Relaxed structures from a DFT study of interstitial H at the (011) twin boundary in C54 TiSi2

They can include metastable forms and reference structures, such as a clean host or a free molecule. Learned potentials proposed many of the starting structures, and made any amorphous part.

A periodic cell (HSi128Ti64), relaxed in r2SCAN with the first 40 atoms held:
193
Lattice="9.5577 5.9227 0 -9.5577 5.9227 0 0 0 23.9105" pbc="T T T"
Ti -0.637 1.711 0
Ti -4.143 4.672 0
Ti 0.637 4.673 0
Ti 5.416 4.672 0
Ti -5.416 7.634 0
Ti -0.637 7.634 0
Ti 4.142 7.634 0
Ti 0.637 10.595 0
Si -3 2.649 1.154
Si 1.779 2.649 1.154
Si -6.558 5.611 1.154
Si -1.779 5.611 1.154
Si 3 5.611 1.154
Si 7.779 5.611 1.154
Si -3 8.572 1.154
Si 1.779 8.572 1.154
Si 0.604 0.649 1.992
Si -5.383 3.61 1.992
Si -0.604 3.61 1.992
Si 4.175 3.611 1.992
Si -4.175 6.572 1.992
Si 0.604 6.572 1.992
Si 5.383 6.572 1.992
Si -0.604 9.533 1.992
Si 0.604 0.649 21.918
Si -5.383 3.61 21.918
Si -0.604 3.61 21.918
Si 4.175 3.611 21.918
Si -4.175 6.572 21.918
Si 0.604 6.572 21.918
Si 5.383 6.572 21.918
Si -0.604 9.533 21.918
Si -3 2.649 22.756
Si 1.779 2.649 22.756
Si -6.558 5.611 22.756
Si -1.779 5.611 22.756
Si 3 5.611 22.756
Si 7.779 5.611 22.756
Si -3 8.572 22.756
Si 1.779 8.572 22.756
Ti -1.778 1.574 3.027
Ti -3 4.534 3.027
Ti 1.779 4.534 3.027
Ti 6.558 4.534 3.027
Ti -6.557 7.497 3.028
Ti -1.778 7.497 3.026
Ti 3 7.496 3.027
Ti 1.778 10.456 3.026
Si 0.589 2.506 3.979
Si -5.371 5.466 3.974
Si -0.588 5.465 3.977
Si 4.19 5.465 3.976
Si -4.189 8.429 3.979
Si 0.589 8.426 3.978
Si 5.369 8.426 3.978
Si -0.59 11.39 3.977
Si -1.787 3.517 5.021
Si 2.991 3.521 5.022
Si -7.772 6.48 5.02
Si -2.99 6.479 5.018
Si 1.787 6.477 5.021
Si 6.567 6.478 5.02
Si -1.786 9.441 5.019
Si 2.989 9.437 5.018
Ti -0.593 1.477 5.979
Ti -4.183 4.435 5.966
Ti 0.595 4.438 5.98
Ti 5.372 4.439 5.98
Ti -5.378 7.401 5.971
Ti -0.597 7.399 5.974
Ti 4.182 7.395 5.974
Ti 0.596 10.361 5.975
Si -2.991 2.396 6.929
Si 1.792 2.396 6.928
Si -6.57 5.353 6.918
Si -1.789 5.356 6.926
Si 2.991 5.352 6.931
Si 7.771 5.361 6.926
Si -2.986 8.328 6.926
Si 1.784 8.316 6.928
Si -5.372 3.387 7.943
Si -4.165 6.356 7.914
Si 0.589 0.447 7.975
Si -0.595 3.41 7.973
Si 4.2 3.404 7.994
Si 0.585 6.371 7.974
Si 5.367 6.375 7.975
Si -0.589 9.333 7.972
Ti -1.784 1.382 8.928
Ti -3.012 4.346 8.93
Ti 1.777 4.343 8.926
Ti 6.568 4.355 8.923
Ti -6.556 7.286 8.946
Ti -1.787 7.308 8.929
Ti 2.994 7.296 8.925
Ti 1.785 10.265 8.932
Si -5.398 5.111 9.898
Si 0.59 2.313 9.958
Si -0.599 5.266 9.958
Si 4.176 5.268 9.961
Si 0.594 8.222 9.957
Si 5.373 8.222 9.966
Si -4.086 8.287 10.008
Si -0.604 11.194 9.959
H -5.229 6.853 10.122
Si -1.785 3.271 10.805
Si 2.981 3.291 10.815
Si -7.827 6.231 10.81
Si -2.945 6.207 10.823
Si 1.777 6.229 10.806
Si 6.557 6.232 10.809
Si 2.941 9.145 10.829
Si -1.754 9.211 10.81
Ti -0.64 1.246 11.959
Ti -4.147 4.202 11.957
Ti 0.632 4.204 11.959
Ti 5.41 4.206 11.962
Ti -5.415 7.175 11.95
Ti -0.637 7.166 11.963
Ti 4.141 7.159 11.965
Ti 0.627 10.123 11.964
Si -1.783 3.27 13.112
Si 2.993 3.272 13.119
Si -7.786 6.23 13.114
Si -3.001 6.224 13.121
Si 1.775 6.227 13.116
Si 6.556 6.229 13.116
Si -1.78 9.194 13.117
Si 3.005 9.19 13.124
Si 0.598 2.307 13.955
Si -5.386 5.271 13.95
Si -0.607 5.267 13.956
Si 4.171 5.267 13.958
Si -4.177 8.228 13.96
Si 0.6 8.227 13.959
Si 5.38 8.227 13.956
Si -0.607 11.193 13.956
Ti -1.783 1.385 14.986
Ti -3.005 4.341 14.989
Ti 1.773 4.342 14.991
Ti 6.554 4.343 14.989
Ti -6.563 7.305 14.986
Ti -1.783 7.307 14.986
Ti 2.997 7.305 14.987
Ti 1.774 10.266 14.988
Si 0.586 0.451 15.94
Si -5.373 3.41 15.94
Si -0.594 3.41 15.941
Si 4.184 3.409 15.941
Si -4.193 6.372 15.938
Si 0.586 6.373 15.939
Si 5.365 6.372 15.94
Si -0.594 9.333 15.941
Si -2.995 2.399 16.983
Si 1.784 2.398 16.983
Si -6.571 5.359 16.983
Si -1.791 5.359 16.983
Si 2.988 5.359 16.983
Si 7.767 5.359 16.983
Si -2.994 8.321 16.982
Si 1.784 8.322 16.982
Ti -0.599 1.475 17.939
Ti -4.186 4.442 17.933
Ti 0.594 4.442 17.933
Ti 5.373 4.442 17.933
Ti -5.377 7.398 17.938
Ti -0.598 7.398 17.938
Ti 4.181 7.398 17.938
Ti 0.594 10.365 17.934
Si -1.789 3.519 18.89
Si 2.99 3.518 18.89
Si -7.772 6.481 18.89
Si -2.993 6.481 18.889
Si 1.786 6.481 18.89
Si 6.565 6.481 18.89
Si -1.789 9.441 18.89
Si 2.99 9.442 18.89
Si 0.589 2.507 19.932
Si -5.369 5.467 19.933
Si -0.59 5.467 19.933
Si 4.188 5.467 19.933
Si -4.19 8.43 19.932
Si 0.588 8.43 19.932
Si 5.367 8.43 19.932
Si -0.59 11.39 19.933
Ti -1.779 1.575 20.883
Ti -3.001 4.534 20.886
Ti 1.778 4.534 20.886
Ti 6.557 4.534 20.886
Ti -6.557 7.498 20.883
Ti -1.779 7.497 20.883
Ti 3 7.498 20.883
Ti 1.778 10.456 20.886

A periodic cell (HSi128Ti64), relaxed in r2SCAN with the first 40 atoms held:
193
Lattice="9.5577 5.9227 0 -9.5577 5.9227 0 0 0 23.9105" pbc="T T T"
Ti -0.637 1.711 0
Ti -4.143 4.672 0
Ti 0.637 4.673 0
Ti 5.416 4.672 0
Ti -5.416 7.634 0
Ti -0.637 7.634 0
Ti 4.142 7.634 0
Ti 0.637 10.595 0
Si -3 2.649 1.154
Si 1.779 2.649 1.154
Si -6.558 5.611 1.154
Si -1.779 5.611 1.154
Si 3 5.611 1.154
Si 7.779 5.611 1.154
Si -3 8.572 1.154
Si 1.779 8.572 1.154
Si 0.604 0.649 1.992
Si -5.383 3.61 1.992
Si -0.604 3.61 1.992
Si 4.175 3.611 1.992
Si -4.175 6.572 1.992
Si 0.604 6.572 1.992
Si 5.383 6.572 1.992
Si -0.604 9.533 1.992
Si 0.604 0.649 21.918
Si -5.383 3.61 21.918
Si -0.604 3.61 21.918
Si 4.175 3.611 21.918
Si -4.175 6.572 21.918
Si 0.604 6.572 21.918
Si 5.383 6.572 21.918
Si -0.604 9.533 21.918
Si -3 2.649 22.756
Si 1.779 2.649 22.756
Si -6.558 5.611 22.756
Si -1.779 5.611 22.756
Si 3 5.611 22.756
Si 7.779 5.611 22.756
Si -3 8.572 22.756
Si 1.779 8.572 22.756
Ti -1.778 1.573 3.027
Ti -3 4.534 3.027
Ti 1.779 4.533 3.027
Ti 6.558 4.534 3.026
Ti -6.557 7.496 3.028
Ti -1.778 7.496 3.027
Ti 3.001 7.495 3.027
Ti 1.779 10.456 3.027
Si 0.59 2.503 3.979
Si -5.369 5.465 3.976
Si -0.588 5.465 3.977
Si 4.189 5.461 3.975
Si -4.191 8.429 3.979
Si 0.59 8.427 3.978
Si 5.369 8.427 3.978
Si -0.589 11.387 3.977
Si -1.786 3.516 5.02
Si 2.99 3.516 5.025
Si -7.77 6.48 5.023
Si -2.992 6.482 5.019
Si 1.786 6.476 5.019
Si 6.566 6.475 5.018
Si -1.788 9.441 5.018
Si 2.99 9.436 5.018
Ti -0.595 1.474 5.976
Ti -4.181 4.44 5.973
Ti 0.598 4.435 5.979
Ti 5.371 4.436 5.979
Ti -5.376 7.396 5.975
Ti -0.596 7.4 5.974
Ti 4.182 7.392 5.97
Ti 0.595 10.36 5.977
Si -2.99 2.391 6.922
Si 1.787 2.385 6.938
Si -6.567 5.353 6.924
Si -1.786 5.361 6.922
Si 2.988 5.356 6.931
Si 7.765 5.356 6.926
Si -2.987 8.323 6.928
Si 1.784 8.315 6.928
Si -5.369 3.373 7.932
Si 0.58 0.441 7.969
Si -0.595 3.409 7.961
Si 4.181 3.402 7.98
Si -4.176 6.385 7.973
Si 0.587 6.371 7.973
Si 5.367 6.369 7.971
Si -0.593 9.33 7.97
Ti -1.785 1.385 8.927
Ti -2.992 4.334 8.913
Ti 1.777 4.346 8.927
Ti 6.553 4.341 8.925
Ti -1.78 7.303 8.927
Ti 2.995 7.302 8.929
Ti 1.775 10.26 8.922
Ti -6.554 7.274 8.965
Si -5.307 5.104 9.845
Si -0.653 11.16 9.949
Si 0.569 2.358 9.969
Si -0.604 5.269 9.96
Si 4.178 5.271 9.959
Si -4.165 8.238 9.96
Si 0.593 8.222 9.957
Si 5.378 8.221 9.963
H -6.19 6.399 10.539
Si -1.796 3.278 10.81
Si 2.999 3.297 10.813
Si -8.002 6.241 10.767
Si -3.002 6.226 10.803
Si 1.777 6.231 10.806
Si 6.551 6.231 10.806
Si -1.797 9.178 10.811
Si 2.97 9.185 10.817
Ti -0.657 1.256 11.958
Ti -4.143 4.197 11.963
Ti 0.629 4.213 11.962
Ti 5.41 4.205 11.962
Ti -5.399 7.196 11.981
Ti -0.641 7.164 11.96
Ti 4.138 7.169 11.959
Ti 0.63 10.116 11.959
Si -1.784 3.276 13.116
Si 2.993 3.28 13.115
Si -7.776 6.229 13.092
Si -3.004 6.229 13.113
Si 1.775 6.232 13.115
Si 6.551 6.23 13.114
Si -1.781 9.194 13.117
Si 3.002 9.194 13.118
Si -5.389 5.272 13.948
Si -0.606 11.197 13.948
Si 0.598 2.302 13.953
Si -0.608 5.271 13.957
Si 4.171 5.272 13.956
Si -4.171 8.235 13.968
Si 0.598 8.23 13.955
Si 5.378 8.228 13.956
Ti -1.785 1.385 14.985
Ti -3.007 4.345 14.987
Ti 1.772 4.344 14.989
Ti 6.554 4.347 14.989
Ti -6.563 7.309 14.978
Ti -1.783 7.308 14.986
Ti 2.996 7.309 14.986
Ti 1.773 10.269 14.984
Si 0.585 0.452 15.938
Si -5.374 3.412 15.94
Si -0.596 3.411 15.939
Si 4.183 3.412 15.941
Si -4.195 6.373 15.939
Si 0.586 6.375 15.939
Si 5.364 6.374 15.94
Si -0.594 9.335 15.939
Si -2.995 2.4 16.982
Si 1.784 2.399 16.98
Si -6.572 5.361 16.98
Si -1.792 5.36 16.982
Si 2.987 5.361 16.982
Si 7.767 5.361 16.983
Si -2.995 8.323 16.982
Si 1.783 8.324 16.981
Ti -0.599 1.476 17.938
Ti -4.186 4.444 17.933
Ti 0.593 4.443 17.932
Ti 5.372 4.443 17.934
Ti -5.378 7.399 17.937
Ti -0.599 7.4 17.937
Ti 4.18 7.4 17.938
Ti 0.593 10.366 17.933
Si -1.79 3.519 18.89
Si 2.989 3.519 18.889
Si -7.772 6.482 18.889
Si -2.993 6.482 18.889
Si 1.785 6.482 18.889
Si 6.564 6.482 18.889
Si -1.789 9.442 18.89
Si 2.989 9.443 18.889
Si 0.588 2.508 19.931
Si -5.37 5.468 19.932
Si -0.591 5.468 19.932
Si 4.188 5.468 19.933
Si -4.191 8.431 19.932
Si 0.588 8.431 19.931
Si 5.367 8.431 19.932
Si -0.591 11.391 19.933
Ti -1.779 1.575 20.883
Ti -3.001 4.534 20.886
Ti 1.778 4.534 20.886
Ti 6.557 4.534 20.885
Ti -6.558 7.498 20.883
Ti -1.779 7.498 20.883
Ti 3 7.498 20.882
Ti 1.778 10.457 20.886

A periodic cell (HSi128Ti64), relaxed in r2SCAN with the first 40 atoms held:
193
Lattice="9.5577 5.9227 0 -9.5577 5.9227 0 0 0 23.9105" pbc="T T T"
Ti -0.637 1.711 0
Ti -4.143 4.672 0
Ti 0.637 4.673 0
Ti 5.416 4.672 0
Ti -5.416 7.634 0
Ti -0.637 7.634 0
Ti 4.142 7.634 0
Ti 0.637 10.595 0
Si -3 2.649 1.154
Si 1.779 2.649 1.154
Si -6.558 5.611 1.154
Si -1.779 5.611 1.154
Si 3 5.611 1.154
Si 7.779 5.611 1.154
Si -3 8.572 1.154
Si 1.779 8.572 1.154
Si 0.604 0.649 1.992
Si -5.383 3.61 1.992
Si -0.604 3.61 1.992
Si 4.175 3.611 1.992
Si -4.175 6.572 1.992
Si 0.604 6.572 1.992
Si 5.383 6.572 1.992
Si -0.604 9.533 1.992
Si 0.604 0.649 21.918
Si -5.383 3.61 21.918
Si -0.604 3.61 21.918
Si 4.175 3.611 21.918
Si -4.175 6.572 21.918
Si 0.604 6.572 21.918
Si 5.383 6.572 21.918
Si -0.604 9.533 21.918
Si -3 2.649 22.756
Si 1.779 2.649 22.756
Si -6.558 5.611 22.756
Si -1.779 5.611 22.756
Si 3 5.611 22.756
Si 7.779 5.611 22.756
Si -3 8.572 22.756
Si 1.779 8.572 22.756
Ti -1.779 1.574 3.028
Ti -3.001 4.534 3.027
Ti 1.778 4.535 3.027
Ti 6.557 4.534 3.027
Ti -6.557 7.497 3.027
Ti -1.779 7.497 3.027
Ti 3 7.497 3.028
Ti 1.778 10.457 3.027
Si 0.589 2.506 3.978
Si -5.369 5.466 3.978
Si -0.591 5.466 3.977
Si 4.19 5.468 3.978
Si -4.19 8.428 3.979
Si 0.589 8.428 3.979
Si 5.367 8.428 3.979
Si -0.591 11.389 3.977
Si -1.79 3.518 5.022
Si 2.994 3.52 5.02
Si -7.77 6.479 5.02
Si -2.993 6.479 5.022
Si 1.787 6.479 5.021
Si 6.566 6.481 5.023
Si -1.79 9.44 5.021
Si 2.99 9.441 5.022
Ti -0.598 1.477 5.974
Ti -4.185 4.438 5.979
Ti 0.594 4.44 5.976
Ti 5.375 4.441 5.977
Ti -5.377 7.4 5.977
Ti -0.598 7.398 5.977
Ti 4.182 7.399 5.978
Ti 0.595 10.362 5.974
Si -2.991 2.395 6.934
Si 1.791 2.404 6.926
Si -6.572 5.36 6.931
Si -1.791 5.356 6.929
Si 2.989 5.36 6.931
Si 7.769 5.358 6.93
Si -2.995 8.321 6.931
Si 1.787 8.319 6.929
Si 0.603 0.467 7.964
Si -5.377 3.411 7.97
Si -0.593 3.41 7.974
Si 4.19 3.414 7.974
Si -4.192 6.371 7.974
Si 0.589 6.369 7.975
Si 5.365 6.37 7.979
Si -0.592 9.312 7.958
Ti -1.78 1.378 8.932
Ti -3.003 4.342 8.926
Ti 1.778 4.341 8.927
Ti 6.564 4.347 8.942
Ti -6.559 7.307 8.922
Ti -1.783 7.291 8.921
Ti 2.994 7.304 8.927
Ti 1.764 10.267 8.932
Si -0.606 11.149 9.878
Si 0.602 2.301 9.959
Si -5.386 5.266 9.958
Si -0.605 5.26 9.96
Si 4.168 5.266 9.963
Si -4.184 8.221 9.955
Si 0.597 8.219 9.964
Si 5.365 8.241 9.958
Si -1.785 3.27 10.803
Si 2.998 3.266 10.803
Si -7.764 6.243 10.805
Si -3.003 6.225 10.802
Si 1.777 6.225 10.803
Si 6.516 6.255 10.8
Si -1.813 9.134 10.799
Si 2.992 9.195 10.802
H -0.833 11.259 11.776
Ti -0.633 1.244 11.958
Ti -4.15 4.208 11.955
Ti 0.633 4.202 11.955
Ti 5.416 4.203 11.955
Ti -5.42 7.161 11.957
Ti -0.638 7.151 11.958
Ti 4.134 7.173 11.957
Ti 0.601 10.141 11.955
Si -1.786 3.273 13.11
Si 2.999 3.267 13.11
Si -7.776 6.235 13.11
Si -3.003 6.224 13.111
Si 1.777 6.223 13.11
Si 6.527 6.245 13.112
Si -1.794 9.158 13.11
Si 3.001 9.197 13.114
Si 4.169 5.267 13.948
Si 0.603 8.221 13.947
Si 0.603 2.306 13.953
Si -5.386 5.27 13.952
Si -0.605 5.262 13.952
Si -4.18 8.224 13.954
Si 5.371 8.236 13.953
Si -0.601 11.161 14.022
Ti -1.78 1.379 14.977
Ti -3.004 4.342 14.987
Ti 1.777 4.341 14.985
Ti 6.561 4.344 14.975
Ti -6.56 7.308 14.985
Ti -1.782 7.299 14.984
Ti 2.996 7.306 14.982
Ti 1.77 10.263 14.985
Si 0.598 0.459 15.946
Si -5.376 3.41 15.941
Si -0.593 3.409 15.937
Si 4.189 3.412 15.936
Si -4.192 6.372 15.938
Si 0.588 6.37 15.937
Si 5.365 6.37 15.934
Si -0.591 9.321 15.945
Si -2.992 2.396 16.977
Si 1.789 2.403 16.982
Si -6.57 5.359 16.982
Si -1.79 5.357 16.981
Si 2.989 5.359 16.98
Si 7.768 5.357 16.982
Si -2.993 8.322 16.978
Si 1.787 8.319 16.982
Ti -0.597 1.475 17.938
Ti -4.184 4.44 17.931
Ti 0.594 4.441 17.932
Ti 5.375 4.442 17.932
Ti -5.376 7.399 17.936
Ti -0.597 7.398 17.935
Ti 4.183 7.397 17.935
Ti 0.595 10.363 17.935
Si -1.789 3.518 18.889
Si 2.993 3.519 18.891
Si -7.77 6.481 18.889
Si -2.992 6.481 18.887
Si 1.787 6.48 18.888
Si 6.566 6.482 18.887
Si -1.789 9.44 18.89
Si 2.991 9.44 18.889
Si 0.589 2.508 19.932
Si -5.368 5.467 19.931
Si -0.59 5.467 19.932
Si 4.19 5.468 19.931
Si -4.189 8.43 19.931
Si 0.589 8.429 19.932
Si 5.368 8.429 19.931
Si -0.59 11.389 19.933
Ti -1.778 1.575 20.882
Ti -3 4.534 20.885
Ti 1.779 4.534 20.885
Ti 6.557 4.533 20.885
Ti -6.557 7.497 20.882
Ti -1.779 7.497 20.882
Ti 3 7.497 20.882
Ti 1.778 10.456 20.885

A periodic cell (HSi128Ti64), relaxed in r2SCAN with the first 40 atoms held:
193
Lattice="9.5577 5.9227 0 -9.5577 5.9227 0 0 0 23.9105" pbc="T T T"
Ti -0.637 1.711 0
Ti -4.143 4.672 0
Ti 0.637 4.673 0
Ti 5.416 4.672 0
Ti -5.416 7.634 0
Ti -0.637 7.634 0
Ti 4.142 7.634 0
Ti 0.637 10.595 0
Si -3 2.649 1.154
Si 1.779 2.649 1.154
Si -6.558 5.611 1.154
Si -1.779 5.611 1.154
Si 3 5.611 1.154
Si 7.779 5.611 1.154
Si -3 8.572 1.154
Si 1.779 8.572 1.154
Si 0.604 0.649 1.992
Si -5.383 3.61 1.992
Si -0.604 3.61 1.992
Si 4.175 3.611 1.992
Si -4.175 6.572 1.992
Si 0.604 6.572 1.992
Si 5.383 6.572 1.992
Si -0.604 9.533 1.992
Si 0.604 0.649 21.918
Si -5.383 3.61 21.918
Si -0.604 3.61 21.918
Si 4.175 3.611 21.918
Si -4.175 6.572 21.918
Si 0.604 6.572 21.918
Si 5.383 6.572 21.918
Si -0.604 9.533 21.918
Si -3 2.649 22.756
Si 1.779 2.649 22.756
Si -6.558 5.611 22.756
Si -1.779 5.611 22.756
Si 3 5.611 22.756
Si 7.779 5.611 22.756
Si -3 8.572 22.756
Si 1.779 8.572 22.756
Ti -1.779 1.574 3.027
Ti -3 4.534 3.027
Ti 1.779 4.534 3.027
Ti 6.557 4.534 3.027
Ti -6.558 7.497 3.027
Ti -1.779 7.497 3.028
Ti 3 7.496 3.026
Ti 1.778 10.457 3.026
Si 0.589 2.506 3.979
Si -5.369 5.467 3.977
Si -0.589 5.466 3.977
Si 4.189 5.465 3.977
Si -4.191 8.428 3.979
Si 0.589 8.427 3.978
Si 5.368 8.428 3.979
Si -0.59 11.388 3.977
Si -1.788 3.518 5.021
Si 2.99 3.519 5.024
Si -7.771 6.479 5.02
Si -2.991 6.48 5.021
Si 1.787 6.478 5.02
Si 6.566 6.479 5.02
Si -1.789 9.44 5.021
Si 2.991 9.441 5.021
Ti -0.597 1.475 5.974
Ti -4.183 4.441 5.976
Ti 0.595 4.439 5.978
Ti 5.374 4.439 5.976
Ti -5.377 7.4 5.978
Ti -0.597 7.398 5.975
Ti 4.182 7.399 5.976
Ti 0.594 10.363 5.977
Si -2.988 2.401 6.928
Si 1.783 2.396 6.928
Si -6.569 5.358 6.926
Si -1.79 5.359 6.931
Si 2.989 5.361 6.933
Si 7.767 5.358 6.929
Si -2.993 8.319 6.929
Si 1.784 8.319 6.925
Si 0.589 0.448 7.976
Si -5.367 3.411 7.968
Si -0.594 3.409 7.972
Si 4.188 3.411 7.972
Si -4.194 6.371 7.975
Si 0.588 6.372 7.977
Si 5.374 6.375 7.966
Si -0.596 9.332 7.971
Ti -1.78 1.382 8.927
Ti -3 4.342 8.926
Ti 1.777 4.339 8.926
Ti 6.556 4.342 8.925
Ti -6.562 7.306 8.918
Ti -1.782 7.302 8.926
Ti 2.996 7.315 8.923
Ti 1.776 10.252 8.912
Si 4.199 5.303 9.94
Si 0.598 2.298 9.952
Si -5.39 5.273 9.963
Si -0.605 5.266 9.962
Si -4.172 8.217 9.95
Si 0.597 8.226 9.961
Si 5.381 8.23 9.962
Si -0.613 11.18 9.956
Si -1.781 3.267 10.803
Si 3.046 3.335 10.793
Si -7.799 6.199 10.785
Si -2.999 6.225 10.801
Si 1.78 6.234 10.8
Si 6.559 6.23 10.802
Si -1.787 9.186 10.803
Si 2.995 9.196 10.802
Ti -0.634 1.242 11.957
H 2.462 1.895 11.964
Ti -4.148 4.203 11.956
Ti 0.643 4.209 11.955
Ti 5.393 4.201 11.956
Ti -5.435 7.177 11.956
Ti -0.64 7.162 11.957
Ti 4.142 7.171 11.957
Ti 0.63 10.124 11.955
Si -1.78 3.268 13.109
Si 3.046 3.336 13.118
Si -7.8 6.197 13.128
Si -3 6.224 13.111
Si 1.779 6.233 13.111
Si 6.558 6.229 13.109
Si -1.787 9.186 13.108
Si 2.996 9.197 13.11
Si -5.391 5.274 13.947
Si -0.606 5.266 13.948
Si 5.381 8.23 13.949
Si 0.599 2.298 13.96
Si 4.199 5.304 13.971
Si -4.172 8.217 13.961
Si 0.597 8.227 13.951
Si -0.614 11.181 13.955
Ti -1.779 1.383 14.982
Ti -3.001 4.34 14.986
Ti 1.778 4.338 14.987
Ti 6.555 4.341 14.986
Ti -6.562 7.306 14.992
Ti -1.782 7.303 14.983
Ti 2.996 7.316 14.986
Ti 1.775 10.252 14.999
Si 0.588 0.447 15.937
Si -5.368 3.41 15.942
Si -0.593 3.408 15.938
Si 4.187 3.409 15.94
Si -4.195 6.37 15.936
Si 0.587 6.372 15.935
Si 5.373 6.374 15.946
Si -0.596 9.331 15.939
Si -2.989 2.402 16.981
Si 1.782 2.396 16.983
Si -6.568 5.357 16.986
Si -1.79 5.358 16.981
Si 2.989 5.36 16.979
Si 7.767 5.356 16.983
Si -2.993 8.319 16.981
Si 1.784 8.319 16.985
Ti -0.597 1.473 17.938
Ti -4.183 4.443 17.933
Ti 0.595 4.441 17.931
Ti 5.374 4.441 17.933
Ti -5.377 7.398 17.935
Ti -0.597 7.396 17.938
Ti 4.182 7.398 17.936
Ti 0.594 10.364 17.932
Si -1.788 3.517 18.89
Si 2.99 3.518 18.888
Si -7.771 6.48 18.89
Si -2.992 6.481 18.888
Si 1.787 6.479 18.89
Si 6.566 6.48 18.889
Si -1.788 9.44 18.89
Si 2.991 9.44 18.891
Si 0.589 2.507 19.932
Si -5.368 5.467 19.933
Si -0.589 5.467 19.932
Si 4.189 5.466 19.932
Si -4.191 8.43 19.931
Si 0.59 8.428 19.932
Si 5.368 8.429 19.932
Si -0.589 11.389 19.933
Ti -1.779 1.575 20.882
Ti -3 4.533 20.885
Ti 1.779 4.533 20.885
Ti 6.557 4.533 20.885
Ti -6.557 7.497 20.883
Ti -1.778 7.498 20.881
Ti 3.001 7.496 20.884
Ti 1.778 10.456 20.886
